Relaxed point defects in Ra2Ga2Se5 (Pbca)

Each is one defect in a periodic cell, named by the atoms that it adds and removes. Nearby atoms may have rearranged, and its site needn't be the most stable one. Unless it was free, the lattice is the bulk crystal's, which may come from another functional.

One Se vacancy (Ga16Ra16Se39, charge +2), relaxed in r2SCAN+rVV10:
71
Lattice="-12.2217 0 0 0 0 -13.1068 0 -13.5768 0" pbc="T T T"
Se -3.352 -10.891 -12.769
Ra -0.108 -10.88 -12.813
Se -2.85 -4.096 -12.758
Ra -6.112 -4.274 -12.748
Ga -3.338 -13.232 -12.555
Ga -2.682 -6.441 -12.495
Se -5.212 -0.879 -11.582
Se -0.812 -7.62 -11.498
Se -9.187 -6.14 -11.496
Se -4.816 -7.107 -11.356
Se -1.229 -0.281 -11.43
Ga -11.439 -6.095 -10.509
Se -12.149 -3.878 -10.25
Se -6.226 -10.7 -10.205
Ga -6.201 -12.981 -10.082
Ra -9.218 -9.277 -9.979
Ra -9.087 -2.792 -9.946
Ra -3.091 -9.373 -9.592
Ra -2.961 -2.623 -9.622
Se -0.054 -10.663 -9.455
Se -5.987 -3.882 -9.398
Ga -0.821 -12.86 -9.189
Ga -5.271 -6.101 -9.121
Se -10.937 -7.047 -8.254
Se -11.382 -0.813 -8.264
Se -7.447 -0.366 -8.305
Se -3.074 -12.935 -8.203
Se -6.895 -7.616 -8.123
Se -3.045 -6.159 -8.132
Ga -9.648 -13.15 -7.154
Ga -8.776 -6.447 -7.127
Se -9.419 -10.832 -6.898
Ra -0.019 -4.199 -6.874
Ra -6.155 -10.929 -6.801
Se -8.945 -4.103 -6.84
Se -3.309 -9.473 -6.205
Ra -0.042 -9.333 -6.229
Se -2.831 -2.682 -6.22
Ra -6.101 -2.625 -6.179
Ga -2.698 -0.344 -5.976
Ga -3.454 -7.128 -5.925
Se -0.818 -12.713 -5.034
Se -9.209 -0.589 -4.978
Se -4.842 -13.281 -4.855
Se -9.158 -7.445 -4.934
Se -5.328 -5.941 -4.938
Se -1.31 -6.472 -4.814
Ga -11.473 -0.686 -4.054
Ga -6.915 -7.477 -3.948
Se -12.138 -2.899 -3.693
Se -6.203 -9.694 -3.641
Ra -9.254 -10.876 -3.486
Ra -9.155 -4.268 -3.486
Ra -3.119 -10.957 -3.096
Ra -3.035 -4.185 -3.064
Se -0.105 -9.673 -2.878
Se -6.073 -2.892 -2.818
Ga -0.845 -7.461 -2.583
Ga -5.258 -0.702 -2.625
Se -10.938 -13.263 -1.759
Se -7.446 -6.508 -1.701
Se -3.022 -0.624 -1.656
Se -6.933 -12.755 -1.621
Se -3.077 -7.417 -1.59
Se -11.441 -5.969 -1.563
Ga -8.772 -0.566 -1.245
Ga -9.58 -7.165 -0.577
Ra -0.037 -2.618 -0.355
Se -9.405 -9.523 -0.261
Ra -6.125 -9.329 -0.335
Se -8.957 -2.623 -0.242

One Se vacancy (Ga16Ra16Se39, charge -2), relaxed in r2SCAN+rVV10:
71
Lattice="-12.2217 0 0 0 0 -13.1068 0 -13.5768 0" pbc="T T T"
Ra -12.172 -10.92 -12.82
Se -3.277 -10.883 -12.774
Ra -6.161 -4.254 -12.757
Se -2.878 -4.142 -12.781
Ga -2.803 -6.517 -12.603
Ga -3.442 -13.216 -12.489
Se -0.757 -7.557 -11.692
Se -9.163 -13.04 -11.467
Se -9.173 -6.099 -11.483
Se -5.303 -0.853 -11.501
Se -4.916 -7.113 -11.373
Se -1.288 -0.273 -11.368
Ga -11.373 -6.071 -10.552
Ga -6.926 -12.914 -10.503
Se -6.191 -10.697 -10.252
Se -12.183 -3.874 -10.227
Ra -9.188 -9.317 -10.096
Ra -9.134 -2.686 -10.006
Ra -3.067 -9.358 -9.702
Ra -3.02 -2.617 -9.622
Se -0.062 -10.651 -9.417
Se -6.045 -3.862 -9.375
Ga -5.348 -6.1 -9.168
Ga -0.789 -12.864 -9.131
Se -10.951 -7.083 -8.275
Se -3.066 -6.135 -8.326
Se -7.412 -0.327 -8.251
Se -6.94 -7.631 -8.153
Se -3.023 -12.973 -8.136
Se -11.418 -0.833 -8.136
Ga -9.556 -13.225 -7.13
Ga -8.805 -6.456 -7.132
Ra -6.115 -11.001 -6.915
Se -9.4 -10.883 -6.877
Ra -0.015 -4.223 -6.873
Se -8.952 -4.108 -6.812
Se -3.283 -9.474 -6.351
Se -2.838 -2.71 -6.186
Ra -6.123 -2.579 -6.154
Ra -0.002 -9.333 -6.142
Ga -3.368 -7.103 -6.104
Ga -2.668 -0.365 -5.914
Se -5.292 -5.951 -5.143
Se -1.336 -6.507 -4.963
Se -0.789 -12.796 -4.901
Se -9.122 -7.439 -4.922
Se -9.187 -0.64 -4.92
Se -4.795 -13.243 -4.81
Ga -6.807 -7.454 -3.977
Ga -11.411 -0.768 -3.914
Se -6.182 -9.722 -3.773
Se -12.122 -3.011 -3.616
Ra -9.258 -10.901 -3.405
Ra -9.092 -4.342 -3.369
Ra -3.034 -10.808 -3.086
Ra -3.034 -4.44 -3.058
Se -0.053 -9.517 -2.818
Se -6.001 -2.909 -2.834
Ga -5.277 -0.684 -2.579
Ga -0.575 -7.059 -2.261
Se -7.147 -6.491 -1.793
Se -10.935 -13.312 -1.695
Se -6.924 -12.765 -1.593
Se -3.284 -7.563 -1.585
Se -3.043 -0.585 -1.592
Ga -9.81 -7.015 -0.92
Ga -8.784 -0.383 -0.589
Ra -6.123 -9.355 -0.409
Se -9.326 -9.475 -0.287
Se -8.996 -2.733 -0.326
Ra -0.078 -2.571 -0.308

One Se vacancy (Ga16Ra16Se39, charge +1, atomic moments summing to 0.6 μB), loosely relaxed in r2SCAN+rVV10:
71
Lattice="-12.2217 0 0 0 0 -13.1068 0 -13.5768 0" pbc="T T T"
Se -3.325 -10.896 -12.777
Ra -0.089 -10.889 -12.8
Ra -6.158 -4.223 -12.774
Se -2.859 -4.09 -12.774
Ga -3.297 -13.245 -12.596
Ga -2.688 -6.432 -12.499
Se -5.152 -0.875 -11.597
Se -0.815 -7.614 -11.505
Se -9.169 -6.17 -11.465
Se -4.83 -7.09 -11.372
Se -1.201 -0.289 -11.438
Ga -11.425 -6.101 -10.51
Se -12.118 -3.88 -10.259
Se -6.168 -10.706 -10.177
Ga -5.963 -12.997 -9.956
Ra -9.083 -2.678 -10.003
Ra -9.199 -9.336 -9.923
Ra -2.948 -2.64 -9.651
Ra -3.08 -9.345 -9.599
Se -0.059 -10.679 -9.429
Se -5.999 -3.863 -9.416
Ga -0.834 -12.884 -9.188
Ga -5.286 -6.083 -9.138
Se -3.14 -12.924 -8.251
Se -10.945 -7.064 -8.254
Se -7.39 -0.335 -8.27
Se -11.429 -0.836 -8.211
Se -6.901 -7.595 -8.119
Se -3.057 -6.145 -8.14
Ga -8.79 -6.426 -7.136
Ga -9.623 -13.244 -7.029
Ra -0.024 -4.188 -6.89
Se -8.961 -4.081 -6.878
Se -9.435 -10.893 -6.797
Ra -6.179 -10.894 -6.783
Se -2.853 -2.674 -6.258
Se -3.303 -9.46 -6.207
Ra -0.026 -9.339 -6.205
Ra -6.117 -2.623 -6.182
Ga -2.748 -0.337 -6.001
Ga -3.451 -7.114 -5.927
Se -0.852 -12.717 -5.087
Se -4.864 -13.264 -4.876
Se -9.165 -7.42 -4.941
Se -5.331 -5.932 -4.942
Se -1.307 -6.464 -4.816
Se -9.173 -0.672 -4.718
Ga -6.928 -7.462 -3.95
Ga -11.556 -0.654 -3.945
Se -12.19 -2.905 -3.709
Se -6.205 -9.672 -3.64
Ra -9.161 -4.225 -3.457
Ra -9.235 -10.911 -3.403
Ra -3.123 -10.969 -3.101
Ra -3.048 -4.165 -3.073
Se -0.105 -9.669 -2.868
Se -6.059 -2.857 -2.838
Ga -0.841 -7.455 -2.579
Ga -5.298 -0.634 -2.611
Ga -8.784 -0.781 -1.856
Se -11.04 -13.248 -1.739
Se -7.437 -6.515 -1.696
Se -3.022 -0.621 -1.705
Se -3.079 -7.405 -1.596
Se -11.431 -5.975 -1.555
Se -6.932 -12.78 -1.536
Ga -9.565 -7.16 -0.558
Ra -0.002 -2.621 -0.372
Ra -6.123 -9.374 -0.328
Se -8.974 -2.599 -0.292
Se -9.399 -9.519 -0.219

One Se vacancy (Ga16Ra16Se39, charge -1, atomic moments summing to 0.6 μB), relaxed in r2SCAN+rVV10:
71
Lattice="-12.2217 0 0 0 0 -13.1068 0 -13.5768 0" pbc="T T T"
Ra -12.207 -10.974 -12.796
Se -3.295 -10.867 -12.781
Ra -6.156 -4.249 -12.775
Se -2.859 -4.113 -12.783
Ga -2.743 -6.476 -12.556
Ga -3.467 -13.203 -12.491
Se -0.768 -7.589 -11.634
Se -9.268 -6.136 -11.625
Se -9.169 -13.003 -11.483
Se -5.318 -0.845 -11.502
Se -4.864 -7.09 -11.379
Se -1.317 -0.264 -11.36
Ga -6.93 -12.895 -10.511
Ga -11.416 -6.076 -10.546
Se -6.199 -10.676 -10.261
Se -12.174 -3.866 -10.227
Ra -9.207 -9.341 -10.096
Ra -9.131 -2.642 -10.022
Ra -3.079 -9.362 -9.673
Ra -3.024 -2.606 -9.619
Se -0.071 -10.651 -9.411
Se -6.045 -3.874 -9.405
Ga -0.801 -12.863 -9.121
Ga -5.319 -6.095 -9.146
Se -10.935 -7.074 -8.295
Se -7.407 -0.311 -8.262
Se -6.937 -7.624 -8.177
Se -3.06 -6.143 -8.234
Se -3.036 -12.96 -8.131
Se -11.425 -0.832 -8.139
Ga -8.793 -6.44 -7.156
Ga -9.553 -13.23 -7.143
Ra -6.098 -10.984 -6.918
Se -9.385 -10.888 -6.886
Ra -0.019 -4.233 -6.869
Se -8.95 -4.093 -6.852
Se -3.264 -9.47 -6.295
Ra -12.207 -9.336 -6.173
Se -2.831 -2.709 -6.194
Ra -6.107 -2.577 -6.186
Ga -3.361 -7.111 -5.998
Ga -2.672 -0.365 -5.918
Se -5.294 -5.941 -5.065
Se -0.793 -12.799 -4.909
Se -9.141 -7.413 -4.945
Se -1.273 -6.514 -4.862
Se -9.189 -0.652 -4.93
Se -4.81 -13.255 -4.817
Ga -6.861 -7.445 -3.971
Ga -11.416 -0.759 -3.916
Se -6.185 -9.693 -3.747
Se -12.123 -3.002 -3.605
Ra -9.221 -10.968 -3.449
Ra -9.083 -4.249 -3.425
Ra -3.068 -10.875 -3.088
Ra -3.012 -4.351 -3.067
Se -0.053 -9.658 -2.854
Se -6.004 -2.905 -2.845
Ga -5.287 -0.678 -2.581
Ga -0.459 -7.283 -2.301
Se -7.348 -6.506 -1.767
Se -10.927 -13.3 -1.705
Se -6.914 -12.752 -1.583
Se -3.063 -7.493 -1.6
Se -3.054 -0.59 -1.588
Ga -9.864 -7.123 -0.874
Ga -8.781 -0.37 -0.596
Ra -6.126 -9.323 -0.394
Se -9.369 -9.501 -0.336
Se -8.984 -2.718 -0.331
Ra -0.061 -2.514 -0.293

One Ra vacancy (Ga16Ra15Se40, charge -2), relaxed in r2SCAN+rVV10:
71
Lattice="-12.2217 0 0 0 0 -13.1068 0 -13.5768 0" pbc="T T T"
Se -3.256 -10.88 -12.769
Ra -6.123 -4.198 -12.76
Se -2.833 -4.077 -12.769
Ga -3.377 -13.192 -12.47
Ga -2.622 -6.425 -12.498
Se -9.139 -12.991 -11.48
Se -0.774 -7.61 -11.519
Se -9.174 -6.189 -11.526
Se -5.281 -0.846 -11.506
Se -4.808 -7.082 -11.433
Se -1.294 -0.318 -11.352
Ga -6.91 -12.92 -10.532
Ga -11.42 -6.079 -10.545
Se -12.112 -3.848 -10.253
Se -6.265 -10.676 -10.221
Ra -9.43 -9.545 -10.196
Ra -9.1 -2.577 -10.042
Ra -3.075 -9.448 -9.726
Ra -3.004 -2.606 -9.615
Se -6.032 -3.903 -9.404
Se -0.144 -10.693 -9.338
Ga -0.83 -12.897 -9.162
Ga -5.314 -6.136 -9.18
Se -10.908 -7.068 -8.296
Se -6.949 -7.663 -8.242
Se -3.074 -6.175 -8.2
Se -7.394 -0.303 -8.247
Se -3.08 -12.993 -8.127
Se -11.408 -0.843 -8.144
Ga -8.759 -6.451 -7.187
Ga -9.553 -13.23 -7.131
Ra -6.107 -10.985 -6.895
Se -9.386 -10.885 -6.874
Ra -12.199 -4.171 -6.907
Se -8.913 -4.098 -6.888
Se -3.286 -9.479 -6.226
Ra -0.007 -9.339 -6.246
Se -2.821 -2.706 -6.194
Ra -6.095 -2.552 -6.192
Ga -3.432 -7.136 -5.98
Ga -2.654 -0.35 -5.919
Se -9.121 -7.413 -4.966
Se -5.304 -5.947 -4.983
Se -0.77 -12.755 -4.946
Se -1.303 -6.437 -4.871
Se -9.153 -0.635 -4.924
Se -4.786 -13.242 -4.797
Ga -6.891 -7.481 -3.952
Ga -11.372 -0.655 -3.853
Se -6.162 -9.699 -3.68
Se -12.113 -2.892 -3.685
Ra -9.108 -4.203 -3.472
Ra -9.235 -10.956 -3.449
Ra -2.994 -4.179 -3.065
Ra -2.955 -10.985 -2.955
Se -0.024 -9.632 -2.951
Se -6.021 -2.904 -2.857
Ga -0.768 -7.461 -2.62
Ga -5.296 -0.676 -2.573
Se -10.982 -13.186 -1.662
Se -7.387 -6.493 -1.719
Se -6.932 -12.756 -1.591
Se -3.01 -7.377 -1.619
Se -11.398 -5.929 -1.604
Se -3.068 -0.65 -1.582
Ga -9.564 -7.206 -0.624
Ga -8.85 -0.329 -0.618
Se -9.488 -9.531 -0.395
Se -8.958 -2.694 -0.351
Ra -6.158 -9.42 -0.32
Ra -0.014 -2.499 -0.337

One Ra vacancy (Ga16Ra15Se40, charge -1, atomic moments summing to 0.6 μB), relaxed in r2SCAN+rVV10:
71
Lattice="-12.2217 0 0 0 0 -13.1068 0 -13.5768 0" pbc="T T T"
Se -3.35 -10.837 -12.765
Ra -6.108 -4.201 -12.77
Se -2.819 -4.086 -12.774
Ga -3.42 -13.159 -12.455
Ga -2.64 -6.434 -12.496
Se -9.143 -12.967 -11.505
Se -0.788 -7.637 -11.542
Se -4.824 -7.107 -11.455
Se -9.173 -6.309 -11.529
Se -5.292 -0.848 -11.501
Se -1.323 -0.249 -11.342
Ga -6.916 -12.92 -10.532
Ga -11.433 -6.127 -10.542
Se -12.088 -3.884 -10.273
Se -6.313 -10.666 -10.213
Ra -9.514 -9.599 -10.213
Ra -9.094 -2.579 -10.041
Ra -3.089 -9.433 -9.71
Ra -2.986 -2.611 -9.628
Se -6.019 -3.911 -9.421
Se -0.175 -10.666 -9.246
Ga -5.317 -6.148 -9.193
Ga -0.855 -12.877 -9.135
Se -6.953 -7.684 -8.268
Se -10.908 -7.105 -8.287
Se -7.382 -0.315 -8.264
Se -3.081 -6.189 -8.18
Se -11.424 -0.841 -8.16
Se -3.102 -12.998 -8.114
Ga -9.544 -13.246 -7.179
Ga -8.748 -6.477 -7.19
Ra -6.056 -10.985 -6.911
Se -9.349 -10.897 -6.942
Ra -12.176 -4.181 -6.911
Se -8.892 -4.124 -6.9
Se -3.219 -9.503 -6.173
Ra -12.153 -9.366 -6.176
Se -2.786 -2.675 -6.185
Ra -6.071 -2.561 -6.208
Ga -3.429 -7.164 -5.963
Ga -2.646 -0.317 -5.9
Se -9.107 -7.445 -4.963
Se -5.295 -5.966 -4.965
Se -9.152 -0.664 -4.973
Se -0.744 -12.704 -4.941
Se -1.264 -6.491 -4.852
Se -4.764 -13.219 -4.764
Ga -6.88 -7.508 -3.95
Ga -11.363 -0.642 -3.875
Se -12.102 -2.867 -3.685
Ra -9.111 -11.079 -3.591
Se -6.109 -9.71 -3.645
Ra -9.086 -4.173 -3.501
Ra -2.968 -4.169 -3.068
Ra -2.904 -10.966 -2.904
Se -5.998 -2.903 -2.861
Se -12.06 -9.561 -2.688
Ga -0.763 -7.374 -2.566
Ga -5.264 -0.682 -2.564
Se -10.951 -13.152 -1.694
Se -7.418 -6.529 -1.711
Se -6.923 -12.775 -1.586
Se -3.004 -7.387 -1.63
Se -11.434 -5.799 -1.598
Se -3.053 -0.621 -1.557
Ga -9.626 -7.093 -0.674
Se -9.868 -9.46 -0.631
Ga -8.849 -0.341 -0.628
Se -8.972 -2.701 -0.352
Ra -6.302 -9.491 -0.278
Ra -0.039 -2.426 -0.329

One Ga vacancy (Ga15Ra16Se40, charge -3), loosely relaxed in r2SCAN+rVV10:
71
Lattice="-12.2217 0 0 0 0 -13.1068 0 -13.5768 0" pbc="T T T"
Se -3.375 -10.877 -12.835
Se -2.844 -4.22 -12.815
Ra -0.068 -10.86 -12.744
Ra -6.112 -4.238 -12.737
Ga -3.509 -13.209 -12.524
Ga -2.612 -6.599 -12.502
Se -8.772 -6.093 -11.555
Se -9.22 -13.013 -11.51
Se -0.882 -7.788 -11.517
Se -5.35 -0.839 -11.509
Se -4.837 -7.116 -11.375
Se -1.345 -0.214 -11.445
Ga -6.996 -12.899 -10.531
Se -6.296 -10.666 -10.277
Se -12.209 -3.735 -10.206
Ra -9.285 -9.085 -10.079
Ra -9.197 -2.829 -10.04
Ra -3.084 -9.386 -9.686
Ra -2.949 -2.631 -9.699
Se -0.056 -10.686 -9.383
Se -5.995 -3.91 -9.378
Ga -0.784 -12.904 -9.168
Ga -5.316 -6.149 -9.129
Se -7.439 -0.319 -8.287
Se -3.03 -12.974 -8.166
Se -10.884 -7.038 -8.199
Se -3.048 -6.195 -8.182
Se -11.367 -0.812 -8.167
Se -6.895 -7.651 -8.057
Ga -9.561 -13.172 -7.145
Ga -8.868 -6.519 -7.075
Ra -6.094 -10.977 -6.96
Ra -12.187 -4.24 -7.038
Se -9.35 -10.829 -6.878
Se -8.896 -4.139 -6.788
Ra -12.174 -9.287 -6.254
Se -3.248 -9.491 -6.226
Se -2.816 -2.709 -6.226
Ra -6.108 -2.59 -6.239
Ga -3.393 -7.136 -5.966
Ga -2.661 -0.367 -5.956
Se -0.802 -12.746 -4.963
Se -5.258 -5.95 -4.982
Se -4.825 -13.268 -4.863
Se -9.185 -0.586 -4.921
Se -9.105 -7.466 -4.834
Se -1.262 -6.457 -4.833
Ga -6.847 -7.475 -3.952
Ga -11.422 -0.688 -3.919
Se -6.166 -9.721 -3.705
Se -12.14 -2.903 -3.677
Ra -9.224 -10.946 -3.465
Ra -9.151 -4.234 -3.463
Ra -3.1 -10.958 -3.096
Ra -2.997 -4.192 -3.056
Se -0.092 -9.686 -2.896
Se -6.036 -2.901 -2.896
Ga -0.797 -7.46 -2.574
Ga -5.332 -0.678 -2.615
Se -7.307 -6.474 -1.775
Se -10.976 -13.259 -1.69
Se -3.079 -7.429 -1.702
Se -6.941 -12.736 -1.605
Se -3.103 -0.632 -1.618
Se -11.399 -5.956 -1.544
Ga -8.823 -0.356 -0.617
Ga -9.457 -7.042 -0.487
Se -9.417 -9.433 -0.364
Se -8.929 -2.701 -0.39
Ra -6.166 -9.303 -0.329
Ra -0.007 -2.689 -0.183

One Ga vacancy (Ga15Ra16Se40, charge -2, atomic moments summing to 0.6 μB), relaxed in r2SCAN+rVV10:
71
Lattice="-12.2217 0 0 0 0 -13.1068 0 -13.5768 0" pbc="T T T"
Se -3.354 -10.896 -12.83
Ra -0.041 -10.851 -12.746
Ra -6.072 -4.256 -12.748
Se -2.755 -4.21 -12.706
Ga -3.514 -13.226 -12.545
Ga -2.606 -6.607 -12.469
Se -8.815 -6.019 -11.551
Se -9.228 -13.025 -11.518
Se -0.858 -7.75 -11.463
Se -5.368 -0.837 -11.528
Se -4.843 -7.126 -11.377
Se -1.356 -0.24 -11.446
Ga -7.005 -12.885 -10.549
Se -6.309 -10.661 -10.283
Ra -9.299 -9.054 -10.102
Se -12.149 -3.567 -10.096
Ra -9.027 -2.822 -10.058
Ra -3.094 -9.397 -9.68
Ra -3.046 -2.575 -9.644
Se -0.073 -10.718 -9.388
Se -5.978 -3.928 -9.364
Ga -0.841 -12.914 -9.185
Ga -5.301 -6.168 -9.13
Se -7.419 -0.346 -8.302
Se -3.077 -12.969 -8.17
Se -10.904 -6.99 -8.208
Se -3.039 -6.192 -8.176
Se -11.451 -0.914 -8.218
Se -6.899 -7.648 -8.06
Ga -9.547 -13.265 -7.203
Ga -8.867 -6.501 -7.091
Ra -6.123 -10.969 -6.964
Se -9.409 -10.916 -6.933
Ra -12.18 -4.25 -6.876
Se -8.895 -4.124 -6.798
Ra -12.181 -9.277 -6.261
Se -3.259 -9.492 -6.234
Se -2.823 -2.708 -6.206
Ra -6.106 -2.598 -6.211
Ga -3.408 -7.14 -5.963
Ga -2.675 -0.363 -5.958
Se -0.794 -12.746 -5.006
Se -5.26 -5.948 -4.968
Se -9.206 -0.627 -4.966
Se -4.83 -13.267 -4.868
Se -9.105 -7.478 -4.86
Se -1.286 -6.467 -4.81
Ga -6.849 -7.484 -3.958
Ga -11.433 -0.683 -3.942
Se -6.167 -9.729 -3.717
Se -12.144 -2.9 -3.659
Ra -9.231 -10.944 -3.495
Ra -9.137 -4.243 -3.461
Ra -3.088 -10.961 -3.109
Ra -2.996 -4.199 -3.014
Se -0.086 -9.681 -2.894
Se -6.03 -2.905 -2.882
Ga -0.794 -7.46 -2.559
Ga -5.328 -0.68 -2.623
Se -7.304 -6.482 -1.774
Se -10.963 -13.251 -1.719
Se -3.07 -7.417 -1.662
Se -6.944 -12.738 -1.628
Se -3.094 -0.64 -1.635
Se -11.401 -5.948 -1.538
Ga -8.81 -0.359 -0.627
Ga -9.448 -7.02 -0.483
Se -9.41 -9.408 -0.368
Se -8.914 -2.703 -0.388
Ra -6.16 -9.334 -0.343
Ra -12.203 -2.617 -0.276

One interstitial Se atom (Ga16Ra16Se41, charge -2), loosely relaxed in r2SCAN+rVV10:
73
Lattice="-12.2217 0 0 0 0 -13.1068 0 -13.5768 0" pbc="T T T"
Se -2.68 -4.115 -12.883
Ra -0.008 -10.988 -12.782
Se -3.296 -10.896 -12.758
Ga -2.387 -6.493 -12.695
Ra -6.052 -4.433 -12.677
Ga -3.412 -13.245 -12.503
Se -9.897 -5.293 -12.127
Se -0.619 -7.706 -11.556
Se -4.357 -7.119 -11.607
Se -9.071 -12.901 -11.492
Se -5.286 -0.885 -11.544
Se -1.265 -0.369 -11.413
Se -7.426 -7.071 -10.956
Ga -6.84 -12.944 -10.467
Ga -11.504 -6.018 -10.527
Se -6.093 -10.752 -10.143
Se -0.036 -3.832 -10.013
Ra -9.102 -2.627 -10.035
Ra -9.142 -9.532 -9.913
Ra -3.087 -2.738 -9.671
Ra -3.073 -9.373 -9.65
Se -0.08 -10.759 -9.432
Se -6.096 -3.941 -9.362
Ga -5.812 -6.356 -9.303
Ga -0.799 -12.981 -9.176
Se -10.895 -7.101 -8.362
Se -3.42 -6.281 -8.299
Se -3.023 -13.052 -8.173
Se -7.396 -0.359 -8.228
Se -11.385 -0.875 -8.115
Se -6.919 -7.805 -7.58
Ga -9.54 -13.261 -7.114
Ga -8.854 -6.536 -7.061
Ra -6.118 -11.077 -6.824
Se -9.41 -10.925 -6.782
Ra -12.13 -4.204 -6.805
Se -8.895 -4.162 -6.844
Ra -0.05 -9.41 -6.301
Se -3.332 -9.524 -6.221
Se -2.77 -2.766 -6.237
Ra -6.047 -2.682 -6.204
Ga -3.609 -7.157 -6.077
Ga -2.622 -0.418 -5.959
Se -1.381 -6.538 -5.08
Se -0.806 -12.755 -4.949
Se -9.138 -0.619 -4.894
Se -4.763 -13.345 -4.847
Se -9.332 -7.388 -4.825
Se -5.311 -5.932 -4.822
Ga -7.015 -7.454 -3.991
Ga -11.386 -0.643 -3.913
Se -6.241 -9.644 -3.653
Se -12.097 -2.857 -3.63
Ra -9.054 -4.102 -3.455
Ra -9.213 -10.914 -3.394
Ra -3.181 -10.953 -3.058
Ra -2.912 -4.236 -3.076
Se -0.105 -9.788 -2.984
Ga -0.835 -7.555 -2.892
Se -5.923 -2.927 -2.832
Ga -5.235 -0.704 -2.572
Se -11.532 -5.999 -1.932
Se -2.954 -7.473 -1.774
Se -7.482 -6.455 -1.755
Se -10.881 -13.269 -1.668
Se -6.791 -12.641 -1.645
Se -3.001 -0.602 -1.61
Ga -9.677 -7.032 -0.72
Ga -8.644 -0.221 -0.623
Se -8.702 -2.531 -0.371
Se -9.489 -9.34 -0.258
Ra -6.169 -9.221 -0.175
Ra -11.999 -2.75 -0.235

One interstitial Se atom (Ga16Ra16Se41, charge -1, atomic moments summing to 0.6 μB), relaxed in r2SCAN+rVV10:
73
Lattice="-12.2217 0 0 0 0 -13.1068 0 -13.5768 0" pbc="T T T"
Ra -0.011 -11.023 -12.77
Se -3.295 -10.891 -12.751
Se -2.694 -4.131 -12.841
Ra -6.005 -4.34 -12.749
Ga -2.46 -6.491 -12.64
Ga -3.426 -13.238 -12.497
Se -9.722 -5.602 -11.925
Se -0.696 -7.728 -11.55
Se -9.092 -12.927 -11.498
Se -4.466 -7.161 -11.501
Se -5.292 -0.869 -11.524
Se -1.277 -0.353 -11.395
Se -7.409 -6.952 -11.131
Ga -6.864 -12.922 -10.477
Ga -11.575 -6.084 -10.469
Se -6.135 -10.714 -10.183
Se -0.012 -3.855 -10.091
Ra -9.166 -9.471 -9.966
Ra -9.114 -2.612 -10.038
Ra -3.073 -9.411 -9.598
Ra -3.058 -2.686 -9.639
Se -0.065 -10.736 -9.424
Se -6.065 -3.897 -9.408
Ga -5.658 -6.254 -9.321
Ga -0.795 -12.951 -9.157
Se -10.912 -7.119 -8.321
Se -3.023 -13.013 -8.157
Se -3.291 -6.221 -8.25
Se -7.399 -0.343 -8.243
Se -11.396 -0.867 -8.12
Se -6.878 -7.743 -7.754
Ga -9.542 -13.249 -7.126
Ga -8.816 -6.502 -7.097
Se -8.909 -4.14 -6.883
Ra -6.113 -11.05 -6.849
Se -9.401 -10.907 -6.833
Ra -12.166 -4.222 -6.836
Ra -0.042 -9.412 -6.257
Se -3.323 -9.509 -6.198
Ra -6.058 -2.661 -6.217
Se -2.781 -2.737 -6.227
Ga -3.556 -7.144 -6.049
Ga -2.626 -0.391 -5.944
Se -1.354 -6.526 -4.988
Se -0.795 -12.747 -4.933
Se -9.273 -7.404 -4.882
Se -5.312 -5.94 -4.857
Se -9.144 -0.629 -4.913
Se -4.775 -13.327 -4.84
Ga -6.985 -7.464 -3.976
Ga -11.387 -0.668 -3.928
Se -6.234 -9.667 -3.672
Se -12.104 -2.883 -3.65
Ra -9.066 -4.128 -3.486
Ra -9.219 -10.952 -3.44
Ra -3.162 -10.962 -3.053
Ra -2.939 -4.212 -3.085
Se -0.105 -9.752 -2.923
Se -5.952 -2.921 -2.855
Ga -0.852 -7.53 -2.788
Ga -5.247 -0.702 -2.578
Se -7.479 -6.469 -1.755
Se -11.509 -5.976 -1.828
Se -10.881 -13.295 -1.682
Se -3.017 -7.445 -1.715
Se -6.827 -12.685 -1.63
Se -3.014 -0.619 -1.597
Ga -9.665 -7.124 -0.758
Ga -8.67 -0.29 -0.613
Se -8.772 -2.618 -0.351
Se -9.47 -9.425 -0.304
Ra -6.162 -9.272 -0.253
Ra -12.056 -2.688 -0.269
